Relaxed point defects in ZrTi2N3 (C2/m)

Each is one defect in a periodic cell, named by the atoms that it adds and removes. Nearby atoms may have rearranged, and its site needn't be the most stable one. Unless it was free, the lattice is the bulk crystal's, which may come from another functional.

One interstitial H atom (HN24Ti16Zr8), relaxed in r2SCAN with the lattice free:
49
Lattice="-6.2798 4.6404 -5.051 -1.8145 -0.0007 -10.0751 -6.2754 -4.636 -5.0524" pbc="T T T"
N -13.419 0 -18.862
N -11.631 -0.104 -16.514
Ti -13.41 0.045 -15.207
Zr -10.769 -1.548 -15.124
Zr -10.785 1.542 -15.145
N -7.21 -1.512 -13.811
N -9.84 0.009 -13.83
N -7.218 1.517 -13.811
Ti -6.285 -3.159 -12.581
Ti -8.979 -1.483 -12.614
Ti -11.688 0.015 -12.595
Ti -6.323 0.01 -12.596
Ti -8.978 1.493 -12.615
Ti -6.285 3.124 -12.618
N -8.179 -3.108 -11.482
N -10.747 -1.509 -11.425
N -5.316 -1.422 -11.438
N -8.113 -0.007 -11.407
N -10.737 1.521 -11.412
N -5.368 1.52 -11.412
N -8.056 3.14 -11.408
H -6.311 -3.148 -10.768
Zr -7.172 -1.562 -10.107
Ti -9.849 0.002 -10.146
Ti -4.484 0.008 -10.134
Zr -7.178 1.545 -10.103
N -8.976 -1.514 -8.803
N -3.633 -1.519 -8.78
N -6.24 -0.012 -8.786
N -8.994 1.511 -8.782
N -3.631 1.505 -8.778
N -6.312 3.141 -8.79
N -6.292 -3.106 -8.666
Ti -8.055 -3.142 -7.564
Ti -5.377 -1.502 -7.564
Ti -8.08 -0.002 -7.577
Ti -2.749 0.002 -7.554
Ti -5.381 1.497 -7.557
Ti -8.052 3.162 -7.577
N -7.145 -1.506 -6.366
N -4.526 -0.006 -6.363
N -7.163 1.519 -6.389
Ti -6.252 0.016 -5.094
Zr -3.601 1.545 -5.057
Zr -6.281 3.094 -5.054
Zr -6.263 -3.092 -5.045
Zr -3.585 -1.541 -5.04
N -2.625 0.012 -3.749
N -0.926 0.005 -1.311
